Relaxed point defects in Sr3P2O8 (R-3m)

Each is one defect in a periodic cell, named by the atoms that it adds and removes. Nearby atoms may have rearranged, and its site needn't be the most stable one. Unless it was free, the lattice is the bulk crystal's, which may come from another functional.

Sr in place of one O atom (O47P12Sr19, charge -2), loosely relaxed in r2SCAN:
78
Lattice="-2.6953 -7.7806 6.6073 -8.0859 1.5561 6.6073 -8.0859 -1.5561 -6.6073" pbc="T T T"
O -9.513 -2.353 -4.537
Sr -7.935 -1.411 -2.675
O -10.932 -1.796 -1.966
O -5.379 -1.719 -1.97
O -9.701 -4.004 -1.935
P -11.054 -3.311 -1.608
P -5.285 -3.197 -1.522
O -10.79 -6.371 -0.137
O -11.388 -3.462 -0.115
O -2.492 -1.489 -0.084
O -13.578 -1.412 -0.054
Sr -7.846 -4.956 -0.024
O -5.024 -3.356 -0.027
Sr -9.279 -2.269 -0.008
Sr -5.582 -0.096 0.04
Sr -0.043 0.001 0.016
P -10.768 -6.246 1.383
P -2.635 -1.543 1.429
P -13.486 -1.509 1.457
P -7.81 -1.373 1.591
O -12.031 -5.538 1.907
O -9.497 -5.512 1.858
O -13.473 -2.972 1.931
O -2.615 -3.002 1.917
O -12.226 -0.756 1.942
O -3.925 -0.827 1.867
O -10.743 -7.676 1.98
O -14.901 -5.495 2.026
O -6.633 -5.503 2.045
O -14.731 -0.799 2.046
O -9.34 -0.823 2.229
O -8.108 -2.979 2.252
Sr -5.517 -3.041 2.344
Sr -13.526 -7.826 2.504
Sr -8.027 -7.741 2.543
Sr -10.696 -3.049 2.531
O -6.695 -0.72 2.491
Sr -16.207 -3.096 2.585
Sr -2.784 -4.751 4.021
Sr -13.415 -4.643 3.958
Sr -8.064 -4.566 4.11
Sr -10.704 -0.021 4.109
Sr -5.39 0.029 4.212
O -4.115 -2.416 4.253
O -10.741 -4.694 4.427
O -12.123 -2.274 4.42
O -14.932 -6.963 4.58
O -4.166 -6.97 4.628
O -9.558 -6.889 4.63
O -12.098 -6.78 4.574
O -16.178 -4.795 4.55
O -5.453 -4.821 4.63
O -14.597 -2.447 4.593
O -6.689 -7.01 4.691
O -9.342 -2.258 4.812
O -6.838 -2.277 4.788
O -8.091 -0.081 4.776
P -16.182 -6.228 5.109
P -10.806 -6.093 5.089
P -5.429 -6.262 5.176
P -8.077 -1.529 5.3
O -8.035 -4.572 6.547
Sr -13.56 -7.439 6.622
O -16.115 -6.167 6.644
O -10.837 -5.808 6.589
O -13.545 -4.71 6.576
Sr -5.452 -3.19 6.61
Sr -10.807 -3.135 6.591
O -5.369 -6.223 6.703
O -8.038 -1.504 6.83
P -13.461 -4.654 8.111
P -8.077 -4.638 8.066
O -8.081 -6.103 8.543
O -12.207 -3.922 8.578
O -9.336 -3.926 8.598
O -13.464 -6.089 8.665
Sr -10.757 -6.332 9.038
O -9.359 -5.405 11.247

Sr in place of one O atom (O47P12Sr19, charge -4), loosely relaxed in r2SCAN:
78
Lattice="-2.6953 -7.7806 6.6073 -8.0859 1.5561 6.6073 -8.0859 -1.5561 -6.6073" pbc="T T T"
O -9.473 -2.389 -4.463
Sr -7.721 -1.104 -2.857
O -9.817 -4.165 -2.065
O -5.054 -1.392 -2.145
O -10.741 -1.81 -1.918
P -10.995 -3.292 -1.554
P -5.696 -2.961 -1.56
Sr -8.543 -2.537 -0.691
O -10.64 -6.251 -0.196
O -13.53 -1.712 -0.155
Sr -7.987 -5.374 -0.006
O -11.043 -3.409 -0.034
O -5.261 -2.961 0.012
O -2.477 -1.368 -0.005
Sr -5.551 -0.131 -0.027
Sr -0.149 0.004 0.033
P -10.781 -6.147 1.322
P -13.451 -1.554 1.354
P -2.638 -1.502 1.504
P -8.13 -1.429 1.553
O -10.79 -7.591 1.845
O -12.057 -5.437 1.774
O -12.137 -0.862 1.755
O -9.561 -5.401 1.892
O -2.729 -2.975 1.92
O -14.645 -0.718 1.855
O -13.525 -2.959 1.983
O -3.898 -0.741 1.967
O -14.915 -5.476 2.076
O -6.655 -5.521 2.073
O -8.066 -2.97 2.163
O -6.819 -0.725 2.272
Sr -10.683 -2.984 2.366
Sr -5.55 -3.044 2.398
O -9.276 -0.615 2.365
Sr -7.883 -7.757 2.593
Sr -13.522 -7.723 2.552
Sr -16.124 -3.074 2.708
Sr -2.753 -4.753 3.983
Sr -13.255 -4.532 4.042
Sr -5.435 -0.045 4.079
Sr -8.24 -4.614 4.16
Sr -10.786 -0.086 4.231
O -12.257 -6.748 4.403
O -4.208 -2.245 4.441
O -9.37 -6.757 4.46
O -16.312 -5.023 4.512
O -12.409 -2.188 4.492
O -14.989 -7.181 4.637
O -4.139 -6.907 4.631
O -10.794 -4.835 4.653
O -5.295 -4.688 4.672
O -6.927 -2.307 4.717
O -6.653 -6.779 4.773
O -8.121 -0.109 4.836
O -14.753 -2.892 4.937
O -9.422 -2.259 4.852
P -16.226 -6.423 5.115
P -10.827 -6.436 5.232
P -5.351 -6.129 5.214
P -8.125 -1.559 5.324
Sr -11.021 -3.204 6.531
Sr -13.27 -7.616 6.609
O -13.531 -4.755 6.643
O -7.962 -4.552 6.566
Sr -5.54 -3.034 6.624
O -16.16 -6.3 6.651
O -5.215 -6.119 6.737
O -10.904 -5.909 6.78
O -8.022 -1.583 6.85
P -8.081 -4.612 8.081
P -13.47 -4.681 8.162
O -8.1 -6.078 8.56
O -12.25 -3.895 8.636
O -9.36 -3.902 8.567
O -13.462 -6.109 8.727
Sr -10.767 -6.267 9.178
O -9.408 -5.616 11.291

Sr in place of one O atom (O47P12Sr19, charge +3, atomic moments summing to 0.6 μB), loosely relaxed in r2SCAN:
78
Lattice="-2.6953 -7.7806 6.6073 -8.0859 1.5561 6.6073 -8.0859 -1.5561 -6.6073" pbc="T T T"
O -9.55 -2.382 -4.739
Sr -7.878 -1.735 -3.185
O -6.687 -3.873 -2.113
O -9.359 -3.593 -2.018
O -5.534 -1.65 -1.989
O -10.788 -1.563 -1.92
O -11.902 -3.856 -1.845
P -5.525 -3.102 -1.443
P -10.682 -3.044 -1.436
Sr -8.729 -1.133 -0.554
O -10.783 -6.091 -0.077
O -13.167 -1.588 -0.103
O -2.881 -1.621 -0.054
Sr -8.048 -4.816 0.01
O -10.431 -2.959 0.093
O -5.81 -3.04 0.07
P -10.769 -6.204 1.445
P -13.379 -1.627 1.404
P -2.744 -1.58 1.469
O -14.734 -0.97 1.713
O -10.763 -7.691 1.868
O -13.368 -3.068 1.935
P -7.964 -1.658 1.916
O -14.932 -5.52 1.959
O -12.022 -5.521 2.034
O -9.508 -5.516 2.017
O -6.638 -5.501 2.013
O -2.689 -3.018 2.034
O -9.282 -0.874 2.018
O -12.249 -0.815 2.082
O -3.96 -0.85 2.068
O -6.715 -0.881 2.242
O -8.024 -3.122 2.263
Sr -13.501 -7.756 2.511
Sr -8.055 -7.68 2.534
Sr -16.184 -3.252 2.462
Sr -5.311 -3.194 2.544
Sr -10.799 -3.18 2.561
Sr -2.728 -4.666 4.097
Sr -13.491 -4.643 4.093
Sr -10.839 -0.031 4.123
Sr -5.352 -0.001 4.134
Sr -8.076 -4.708 4.181
O -15.018 -6.874 4.527
O -9.651 -7.116 4.583
O -4.164 -6.972 4.578
O -6.68 -6.946 4.602
O -5.383 -4.781 4.608
O -16.305 -4.722 4.586
O -9.347 -2.293 4.571
O -8.087 -0.129 4.637
O -12.144 -6.932 4.672
O -6.82 -2.307 4.717
O -10.754 -4.809 4.755
O -12.286 -2.249 4.811
P -16.274 -6.176 5.084
P -5.403 -6.237 5.118
P -10.818 -6.277 5.157
P -8.104 -1.579 5.17
Sr -2.792 -7.78 6.505
O -13.586 -4.75 6.538
Sr -7.901 -7.722 6.643
Sr -14.011 -7.469 6.639
O -16.195 -6.186 6.628
O -8.125 -4.787 6.556
Sr -5.37 -3.224 6.614
Sr -10.668 -3.03 6.617
O -10.782 -6.531 6.684
O -5.406 -6.258 6.65
O -8.218 -1.592 6.69
P -13.482 -4.674 8.067
P -8.104 -4.726 8.083
O -12.205 -3.936 8.502
O -8.088 -6.165 8.637
O -13.471 -6.118 8.631
O -9.364 -3.991 8.593
Sr -10.796 -6.18 9.149
O -9.442 -5.367 11.227

Sr in place of one O atom (O47P12Sr19, charge +1, atomic moments summing to 0.5 μB), loosely relaxed in r2SCAN:
78
Lattice="-2.6953 -7.7806 6.6073 -8.0859 1.5561 6.6073 -8.0859 -1.5561 -6.6073" pbc="T T T"
O -9.548 -2.349 -4.68
Sr -7.858 -1.7 -2.961
O -6.585 -3.912 -2.068
O -9.462 -3.669 -2.085
O -5.345 -1.709 -2.027
O -10.935 -1.633 -1.972
P -5.359 -3.159 -1.49
P -10.77 -3.11 -1.496
Sr -9.13 -0.973 -0.413
O -10.887 -6.181 -0.097
O -2.746 -1.627 -0.07
O -13.286 -1.524 -0.093
Sr -8.012 -4.555 0.011
O -5.395 -3.188 0.042
O -10.562 -3.074 0.036
Sr -5.424 -0.114 0.023
P -10.781 -6.211 1.425
P -13.417 -1.621 1.424
P -2.708 -1.57 1.456
P -7.899 -1.708 1.722
O -14.743 -0.959 1.829
O -10.737 -7.677 1.92
O -9.509 -5.483 1.913
O -13.381 -3.074 1.908
O -14.932 -5.524 2.007
O -12.016 -5.512 2.036
O -6.634 -5.507 1.975
O -2.672 -3.008 2.028
O -3.963 -0.856 1.991
O -12.244 -0.827 2.048
O -9.238 -0.911 2.136
O -7.958 -3.137 2.336
O -6.687 -0.91 2.29
Sr -13.518 -7.803 2.502
Sr -16.187 -3.21 2.509
Sr -10.712 -3.126 2.543
Sr -8.083 -7.645 2.554
Sr -5.332 -3.164 2.553
Sr -13.444 -4.656 4.061
Sr -2.764 -4.689 4.066
Sr -10.769 -0.04 4.098
Sr -5.407 -0.014 4.125
Sr -8.059 -4.676 4.193
O -9.558 -6.981 4.504
O -15.076 -6.815 4.526
O -4.185 -7.009 4.594
O -12.09 -6.885 4.601
O -5.404 -4.818 4.594
O -16.363 -4.662 4.634
O -12.172 -2.329 4.62
O -6.702 -6.973 4.671
O -10.741 -4.759 4.733
O -3.906 -2.368 4.691
O -9.312 -2.289 4.66
O -8.047 -0.11 4.712
O -6.784 -2.292 4.801
P -5.417 -6.264 5.145
P -10.767 -6.239 5.108
P -16.345 -6.127 5.077
P -8.071 -1.566 5.232
O -13.549 -4.8 6.532
Sr -2.771 -7.755 6.565
O -10.711 -6.486 6.633
O -16.32 -6.193 6.622
O -8.08 -4.7 6.561
Sr -5.367 -3.277 6.63
Sr -10.711 -2.999 6.621
Sr -14.195 -7.387 6.655
O -5.364 -6.226 6.673
O -8.18 -1.563 6.756
P -13.474 -4.688 8.061
P -8.101 -4.708 8.083
O -12.194 -3.972 8.514
O -8.102 -6.164 8.593
O -13.492 -6.129 8.638
O -9.365 -3.982 8.592
Sr -10.786 -6.284 9.129
O -9.492 -5.328 11.181

Sr in place of one O atom (O47P12Sr19, charge -1, atomic moments summing to 0.4 μB), loosely relaxed in r2SCAN:
78
Lattice="-2.6953 -7.7806 6.6073 -8.0859 1.5561 6.6073 -8.0859 -1.5561 -6.6073" pbc="T T T"
O -9.511 -2.368 -4.566
Sr -7.96 -1.425 -2.722
O -6.548 -3.975 -2.011
O -10.922 -1.8 -1.963
O -5.395 -1.705 -1.989
O -9.701 -4.002 -1.933
P -11.05 -3.308 -1.599
P -5.321 -3.175 -1.516
O -10.764 -6.327 -0.128
O -11.375 -3.444 -0.102
O -2.547 -1.494 -0.093
O -13.568 -1.432 -0.057
Sr -7.869 -5.009 -0.041
O -5.128 -3.273 -0.005
Sr -9.245 -2.282 -0.01
Sr -5.512 -0.067 0.022
Sr -0.032 -0.013 0.014
P -10.76 -6.229 1.393
P -2.652 -1.544 1.425
P -13.473 -1.519 1.455
P -7.83 -1.391 1.691
O -12.022 -5.517 1.92
O -9.496 -5.487 1.889
O -13.47 -2.981 1.941
O -2.643 -3.003 1.918
O -12.195 -0.79 1.939
O -3.926 -0.817 1.889
O -10.738 -7.665 1.966
O -14.906 -5.489 2.006
O -6.632 -5.502 2.039
O -14.709 -0.794 2.035
O -9.255 -0.745 2.189
O -8.035 -2.927 2.257
Sr -5.448 -3.1 2.401
Sr -13.521 -7.816 2.492
Sr -8.031 -7.753 2.545
Sr -10.787 -3.115 2.515
O -6.668 -0.702 2.454
Sr -16.204 -3.097 2.563
Sr -13.44 -4.652 3.984
Sr -2.756 -4.731 4.043
Sr -8.077 -4.583 4.118
Sr -10.716 -0.027 4.108
Sr -5.369 0.034 4.211
O -4.119 -2.416 4.281
O -16.181 -4.805 4.529
O -10.753 -4.707 4.494
O -12.149 -2.278 4.472
O -14.933 -6.969 4.565
O -4.15 -6.961 4.625
O -9.552 -6.903 4.624
O -12.091 -6.812 4.569
O -5.443 -4.813 4.613
O -6.675 -7.007 4.677
O -8.097 -0.081 4.748
O -9.354 -2.254 4.766
O -6.846 -2.279 4.775
P -16.182 -6.234 5.097
P -10.805 -6.131 5.104
P -5.417 -6.253 5.163
P -8.09 -1.53 5.275
O -8.055 -4.599 6.538
Sr -13.578 -7.431 6.604
O -16.112 -6.17 6.632
O -10.835 -5.946 6.622
O -13.527 -4.699 6.573
Sr -5.448 -3.187 6.603
Sr -10.807 -3.128 6.588
O -5.37 -6.211 6.69
O -8.078 -1.505 6.804
P -13.459 -4.656 8.111
P -8.082 -4.642 8.06
O -8.084 -6.102 8.552
O -12.205 -3.919 8.583
O -9.345 -3.93 8.59
O -13.456 -6.091 8.663
Sr -10.75 -6.239 9.117
O -9.363 -5.41 11.245

Sr in place of one O atom (O47P12Sr19, charge -3, atomic moments summing to 0.4 μB), loosely relaxed in r2SCAN:
78
Lattice="-2.6953 -7.7806 6.6073 -8.0859 1.5561 6.6073 -8.0859 -1.5561 -6.6073" pbc="T T T"
O -9.493 -2.452 -4.482
Sr -8.054 -1.195 -2.922
O -9.67 -4.109 -2
O -4.978 -1.369 -2.026
O -10.579 -1.779 -1.9
P -5.677 -2.878 -1.69
P -10.863 -3.244 -1.512
Sr -8.193 -2.616 -0.511
O -10.663 -6.232 -0.2
Sr -8.001 -5.467 -0.077
O -5.671 -2.796 -0.052
O -13.505 -1.73 -0.116
O -10.942 -3.353 0.004
O -2.519 -1.375 0
Sr -5.562 -0.027 -0.042
P -10.78 -6.133 1.322
P -13.458 -1.554 1.393
P -2.681 -1.52 1.5
P -8.176 -1.333 1.66
O -10.806 -7.587 1.832
O -12.043 -5.414 1.799
O -12.161 -0.843 1.815
O -9.541 -5.414 1.877
O -2.821 -2.995 1.905
O -14.675 -0.727 1.871
O -14.922 -5.471 2.01
O -6.664 -5.492 2.023
O -13.508 -2.959 2.027
O -3.92 -0.73 1.976
O -8.124 -2.896 2.176
O -6.84 -0.679 2.305
Sr -10.726 -2.997 2.444
Sr -5.554 -3.032 2.382
O -9.312 -0.556 2.442
Sr -13.581 -7.672 2.514
Sr -7.941 -7.805 2.612
Sr -16.088 -3.139 2.686
Sr -2.767 -4.673 3.981
Sr -8.223 -4.634 4.106
Sr -13.272 -4.545 4.106
Sr -5.419 -0.086 4.109
Sr -10.758 -0.024 4.263
O -12.196 -6.808 4.408
O -9.413 -6.803 4.39
O -16.314 -5.098 4.475
O -4.069 -2.225 4.473
O -14.962 -7.224 4.639
O -4.142 -6.871 4.632
O -10.787 -4.856 4.636
O -5.293 -4.647 4.63
O -12.395 -2.175 4.61
O -6.664 -6.728 4.732
O -6.893 -2.304 4.707
O -14.821 -2.91 4.842
O -9.399 -2.284 4.814
O -8.118 -0.125 4.87
P -16.223 -6.487 5.096
P -10.795 -6.46 5.19
P -5.363 -6.084 5.186
P -8.113 -1.586 5.317
O -8.06 -4.59 6.538
Sr -10.877 -3.294 6.539
Sr -2.838 -7.769 6.621
Sr -13.238 -7.686 6.628
O -16.185 -6.359 6.632
O -13.53 -4.786 6.619
Sr -5.474 -3.005 6.611
O -5.258 -6.062 6.711
O -10.849 -5.988 6.741
O -8.029 -1.655 6.842
P -13.486 -4.681 8.139
P -8.099 -4.618 8.058
O -8.092 -6.073 8.562
O -12.251 -3.898 8.599
O -9.371 -3.911 8.579
O -13.493 -6.099 8.721
Sr -10.767 -6.2 9.189
O -9.396 -5.689 11.27

P in place of one O atom (O47P13Sr18, charge +1), loosely relaxed in r2SCAN:
78
Lattice="-2.6953 -7.7806 6.6073 -8.0859 1.5561 6.6073 -8.0859 -1.5561 -6.6073" pbc="T T T"
O -9.555 -2.384 -4.673
Sr -7.991 -1.491 -2.881
O -9.514 -3.863 -2.158
O -6.612 -3.933 -2.06
O -10.783 -1.638 -2.148
O -5.464 -1.679 -1.983
O -11.966 -3.792 -1.644
P -10.655 -3.042 -1.578
P -5.427 -3.141 -1.472
P -8.605 -1.876 -0.235
O -10.679 -6.094 -0.111
O -13.286 -1.504 -0.099
O -2.812 -1.538 -0.054
Sr -8.004 -4.83 -0.03
O -10.177 -2.771 -0.028
Sr -5.309 -0.011 0
O -5.476 -3.153 0.06
P -10.748 -6.169 1.41
P -13.398 -1.545 1.42
P -2.745 -1.565 1.471
P -8.215 -1.635 1.784
O -10.789 -7.644 1.873
O -12.008 -5.436 1.922
O -13.4 -3.008 1.92
O -6.892 -0.875 1.923
O -14.693 -0.839 1.884
O -14.933 -5.528 2.042
O -9.495 -5.493 2.006
O -6.644 -5.498 1.993
O -2.73 -3.018 1.99
O -4.001 -0.868 2.045
O -12.183 -0.81 2.025
O -8.14 -3.058 2.342
O -9.407 -0.846 2.329
Sr -8.019 -7.751 2.489
Sr -13.49 -7.748 2.489
Sr -5.433 -3.158 2.514
Sr -16.147 -3.14 2.502
Sr -10.827 -3.138 2.635
Sr -13.485 -4.679 4.082
Sr -2.692 -4.67 4.086
Sr -5.391 -0.001 4.111
Sr -8.122 -4.718 4.168
Sr -10.824 0.003 4.166
O -12.09 -6.889 4.542
O -14.931 -6.964 4.594
O -6.652 -6.937 4.628
O -4.133 -6.948 4.627
O -16.185 -4.785 4.581
O -10.755 -4.775 4.648
O -5.379 -4.759 4.595
O -6.793 -2.257 4.645
O -9.563 -7.001 4.65
O -12.206 -2.265 4.651
O -8.054 -0.099 4.658
O -9.328 -2.281 4.773
P -16.177 -6.228 5.131
P -10.824 -6.244 5.141
P -5.385 -6.206 5.136
P -8.047 -1.545 5.207
O -13.495 -4.679 6.541
Sr -13.552 -7.639 6.588
O -8.054 -4.661 6.569
Sr -5.533 -3.2 6.624
Sr -10.814 -3.133 6.626
Sr -8.107 1.535 6.574
O -10.876 -6.263 6.67
O -16.131 -6.188 6.661
O -5.394 -6.175 6.666
O -7.962 -1.509 6.733
P -13.472 -4.67 8.073
P -8.104 -4.689 8.095
O -8.118 -6.152 8.591
O -13.479 -6.118 8.606
O -9.367 -3.965 8.599
O -12.216 -3.943 8.587
Sr -10.813 -6.227 9.132
O -9.359 -5.401 11.251

P in place of one O atom (O47P13Sr18, charge +3), loosely relaxed in r2SCAN:
78
Lattice="-2.6953 -7.7806 6.6073 -8.0859 1.5561 6.6073 -8.0859 -1.5561 -6.6073" pbc="T T T"
O -9.533 -2.371 -4.736
Sr -7.955 -1.618 -2.99
O -10.804 -1.497 -2.239
O -6.637 -3.875 -2.106
O -9.373 -3.608 -1.984
O -5.372 -1.682 -2.029
P -5.423 -3.137 -1.507
P -10.556 -2.79 -1.509
O -11.789 -3.617 -1.31
P -8.477 -1.345 -0.211
O -13.262 -1.423 -0.125
O -10.575 -5.984 -0.041
Sr -7.979 -4.839 -0.018
O -5.569 -3.11 0.024
O -9.986 -2.132 -0.027
O -2.852 -1.691 -0.016
Sr -5.162 -0.037 -0.008
P -13.409 -1.528 1.388
P -10.722 -6.099 1.473
P -2.729 -1.577 1.508
O -14.712 -0.835 1.816
O -10.755 -7.586 1.889
O -13.412 -2.991 1.867
P -8.087 -1.543 1.861
O -14.949 -5.521 2.019
O -6.635 -5.487 2.01
O -11.997 -5.37 1.955
O -12.201 -0.802 2.034
O -9.507 -5.412 2.149
O -8.055 -3.041 2.095
O -2.687 -2.99 2.138
O -3.979 -0.861 2.056
O -6.776 -0.82 2.082
Sr -13.517 -7.725 2.408
O -9.325 -0.829 2.363
Sr -8.047 -7.725 2.507
Sr -16.137 -3.171 2.473
Sr -5.405 -3.184 2.462
Sr -10.84 -3.014 2.533
Sr -13.495 -4.657 4.066
Sr -5.392 0.027 4.091
Sr -8.108 -4.684 4.162
Sr -2.693 -4.569 4.156
Sr -10.809 0.037 4.16
O -12.147 -6.929 4.34
O -15.02 -6.882 4.506
O -6.648 -6.893 4.587
O -4.127 -6.937 4.555
O -16.27 -4.707 4.556
O -5.327 -4.727 4.576
O -9.306 -2.358 4.638
O -6.787 -2.264 4.601
O -9.61 -7.154 4.663
O -12.219 -2.331 4.667
O -8.095 -0.12 4.716
P -10.923 -6.553 5.131
P -16.26 -6.162 5.064
P -5.363 -6.187 5.085
P -8.063 -1.592 5.174
O -10.833 -5.086 5.411
Sr -2.711 -7.702 6.55
O -13.638 -4.761 6.52
O -7.998 -4.716 6.532
Sr -13.917 -7.513 6.57
O -11.253 -7.425 6.563
O -16.196 -6.161 6.605
O -5.342 -6.207 6.614
Sr -5.537 -3.192 6.622
Sr -10.718 -2.92 6.651
O -8.056 -1.671 6.699
P -13.493 -4.677 8.045
P -8.103 -4.7 8.054
O -9.379 -3.977 8.53
O -12.208 -3.944 8.464
O -8.14 -6.162 8.557
O -13.47 -6.117 8.607
Sr -10.814 -6.14 9.155
O -9.442 -5.329 11.192

P in place of one O atom (O47P13Sr18, charge +5), loosely relaxed in r2SCAN:
78
Lattice="-2.6953 -7.7806 6.6073 -8.0859 1.5561 6.6073 -8.0859 -1.5561 -6.6073" pbc="T T T"
O -10.366 -2.105 -2.593
Sr -7.802 -1.448 -2.479
O -6.656 -3.808 -1.955
O -5.336 -1.671 -1.909
O -9.547 -4.271 -1.765
P -10.632 -3.306 -1.48
P -5.36 -3.14 -1.426
O -11.031 -2.848 -0.15
O -2.999 -1.676 -0.246
O -10.888 -6.204 -0.061
O -13.693 -1.459 -0.087
Sr -10.484 -8.976 0.012
Sr -7.861 -4.804 0.033
O -8.162 -1.631 -0.048
O -5.356 -3.215 0.105
P -1.948 -1.818 0.756
P -13.553 -1.529 1.432
P -10.769 -6.147 1.471
P -8.084 -1.597 1.479
O -1.545 -0.587 1.551
O -14.943 -5.492 1.944
O -9.507 -5.395 1.909
O -13.519 -3.008 1.895
O -12.262 -0.825 1.906
O -10.735 -7.585 2.036
O -6.64 -5.567 2.024
O -12.024 -5.415 2.014
O -6.779 -0.906 1.991
O -14.794 -0.829 2.045
O -9.312 -0.838 2.034
O -8.095 -3.038 2.051
O -2.572 -2.596 2.099
Sr -8.061 -7.722 2.492
Sr -13.43 -7.502 2.46
Sr -5.635 -3.328 2.46
Sr -10.824 -3.073 2.489
Sr -15.915 -3.263 2.71
P -3.219 -1.241 2.832
Sr -10.919 0.053 3.93
Sr -2.7 -4.908 4.102
Sr -8.189 -4.708 4.137
Sr -13.357 -4.644 4.135
O -3.831 -2.163 4.173
Sr -5.722 0.135 4.171
O -14.872 -7.155 4.649
O -12.025 -7.048 4.608
O -6.667 -6.918 4.574
O -15.903 -4.842 4.6
O -10.797 -4.838 4.561
O -5.411 -4.715 4.601
O -12.234 -2.344 4.603
O -9.496 -6.971 4.667
O -4.148 -6.905 4.739
O -9.505 -2.22 4.711
O -8.27 0.013 4.727
P -16.051 -6.272 5.122
P -10.795 -6.275 5.132
P -5.444 -6.176 5.152
O -7.023 -2.128 5.162
P -8.34 -1.417 5.199
O -8.241 -4.598 6.546
Sr -8.043 -7.698 6.582
O -13.44 -4.678 6.57
Sr -10.926 -3.422 6.554
Sr -13.402 -7.722 6.661
O -16.156 -6.23 6.65
O -10.849 -6.206 6.66
O -5.585 -6.115 6.677
Sr -5.384 -3.271 6.666
O -8.814 -1.135 6.917
P -13.45 -4.697 8.099
P -8.16 -4.64 8.068
O -13.417 -6.148 8.602
O -8.15 -6.1 8.585
O -12.215 -3.933 8.637
O -9.371 -3.852 8.632
Sr -10.834 -6.26 9.068
O -9.28 -5.336 11.165

P in place of one O atom (O47P13Sr18, charge -1), loosely relaxed in r2SCAN:
78
Lattice="-2.6953 -7.7806 6.6073 -8.0859 1.5561 6.6073 -8.0859 -1.5561 -6.6073" pbc="T T T"
O -9.543 -2.359 -4.664
Sr -8.061 -1.545 -2.828
O -9.583 -3.883 -2.04
O -6.595 -3.864 -2.04
O -10.863 -1.687 -2.033
O -5.332 -1.669 -2.037
P -10.833 -3.143 -1.512
P -5.35 -3.12 -1.505
P -8.117 -1.531 -0.236
O -10.826 -6.254 -0.12
O -13.433 -1.585 -0.092
O -2.706 -1.55 -0.095
Sr -10.786 -9.26 -0.027
Sr -13.449 -4.629 -0.003
Sr -8.069 -4.535 -0.02
O -10.908 -3.2 0.017
O -5.299 -3.156 0.027
Sr -10.729 -0.039 -0.019
Sr -5.48 -0.039 -0.01
P -10.786 -6.196 1.405
P -13.452 -1.552 1.43
P -2.71 -1.55 1.425
P -8.09 -1.536 1.756
O -12.04 -5.48 1.948
O -9.523 -5.461 1.894
O -14.71 -0.801 1.92
O -3.973 -0.829 1.946
O -10.767 -7.642 1.953
O -14.906 -5.495 2.015
O -6.654 -5.484 1.957
O -13.47 -2.994 1.982
O -2.694 -3 1.954
O -12.196 -0.823 1.953
O -8.08 -3.006 2.287
O -9.352 -0.803 2.307
O -6.814 -0.803 2.28
Sr -13.525 -7.762 2.505
Sr -8.033 -7.729 2.495
Sr -16.174 -3.139 2.547
Sr -10.771 -3.095 2.498
Sr -5.401 -3.091 2.514
Sr -2.712 -4.651 4.065
Sr -13.463 -4.649 4.083
Sr -10.788 0.005 4.137
Sr -5.391 0.012 4.127
Sr -8.083 -4.639 4.157
O -10.773 -4.699 4.541
O -4.001 -2.317 4.542
O -14.911 -6.933 4.645
O -9.516 -6.863 4.563
O -4.143 -6.939 4.6
O -12.056 -6.848 4.583
O -5.407 -4.763 4.627
O -12.176 -2.291 4.568
O -6.659 -6.941 4.654
O -16.162 -4.748 4.66
O -6.824 -2.263 4.731
O -9.338 -2.258 4.778
O -8.074 -0.075 4.755
P -10.778 -6.148 5.098
P -16.177 -6.21 5.158
P -5.392 -6.215 5.156
P -8.072 -1.531 5.272
O -13.439 -4.621 6.523
O -8.052 -4.63 6.549
O -10.759 -6.048 6.629
Sr -10.84 -3.139 6.599
O -16.227 -6.253 6.682
O -5.341 -6.214 6.682
O -8.029 -1.528 6.797
P -13.473 -4.649 8.049
P -8.079 -4.653 8.07
O -13.485 -6.109 8.553
O -8.088 -6.112 8.577
O -12.224 -3.933 8.611
O -9.337 -3.924 8.595
Sr -10.784 -6.219 9.118
O -9.345 -5.363 11.198

P in place of one O atom (O47P13Sr18, charge -3), loosely relaxed in r2SCAN:
78
Lattice="-2.6953 -7.7806 6.6073 -8.0859 1.5561 6.6073 -8.0859 -1.5561 -6.6073" pbc="T T T"
O -9.523 -2.422 -4.586
Sr -8.044 -1.527 -2.697
O -10.829 -1.693 -2.052
O -9.627 -3.934 -2.027
O -6.546 -3.913 -1.995
O -5.28 -1.699 -2.013
P -10.867 -3.151 -1.55
P -5.296 -3.153 -1.491
O -10.897 -6.253 -0.124
P -7.931 -1.668 -0.058
O -13.574 -1.512 -0.114
O -2.56 -1.523 -0.094
Sr -13.368 -4.672 -0.011
O -11.019 -3.191 -0.029
O -5.1 -3.245 0.02
Sr -10.523 -0.149 0.045
Sr -8.209 -4.588 0.052
P -10.836 -6.317 1.407
P -2.669 -1.582 1.421
P -13.489 -1.522 1.402
O -10.983 -7.774 1.889
O -9.504 -5.796 1.913
O -6.648 -5.502 1.923
O -13.491 -2.969 1.93
O -2.681 -3.042 1.918
O -3.945 -0.86 1.895
O -12.21 -0.802 1.878
O -12.027 -5.508 1.976
O -14.896 -5.309 1.968
P -7.883 -1.695 2.04
O -14.713 -0.779 1.987
O -8.642 -3.366 2.129
O -6.804 -0.191 2.115
O -9.315 -0.865 2.34
Sr -13.497 -7.825 2.52
Sr -8.004 -7.771 2.512
Sr -10.863 -3.063 2.457
Sr -5.413 -3.095 2.469
Sr -16.163 -3.108 2.594
Sr -2.713 -4.698 4.049
Sr -5.453 0.031 4.047
Sr -13.474 -4.672 4.075
Sr -8.127 -4.599 4.079
Sr -10.731 -0.048 4.126
O -10.796 -4.733 4.509
O -12.144 -2.314 4.506
O -4.027 -2.3 4.468
O -4.146 -6.959 4.647
O -12.046 -6.906 4.578
O -9.52 -6.884 4.559
O -6.657 -6.945 4.619
O -5.384 -4.774 4.602
O -14.886 -6.93 4.7
O -16.177 -4.774 4.652
O -8.07 -0.114 4.75
O -9.322 -2.292 4.864
O -6.806 -2.296 4.861
P -10.783 -6.17 5.079
P -16.174 -6.227 5.181
P -5.409 -6.218 5.152
P -8.065 -1.544 5.328
O -13.405 -4.652 6.503
O -10.785 -6.046 6.603
O -8.061 -4.609 6.551
Sr -10.861 -3.189 6.592
Sr -8.085 1.489 6.599
Sr -8.233 -7.701 6.662
O -16.259 -6.232 6.7
O -5.414 -6.183 6.677
O -8.058 -1.436 6.853
P -13.474 -4.668 8.024
P -8.019 -4.582 8.074
O -13.492 -6.127 8.535
O -7.846 -5.996 8.619
O -12.23 -3.955 8.602
O -9.32 -3.933 8.607
Sr -10.861 -6.218 9.116
O -9.335 -5.395 11.217
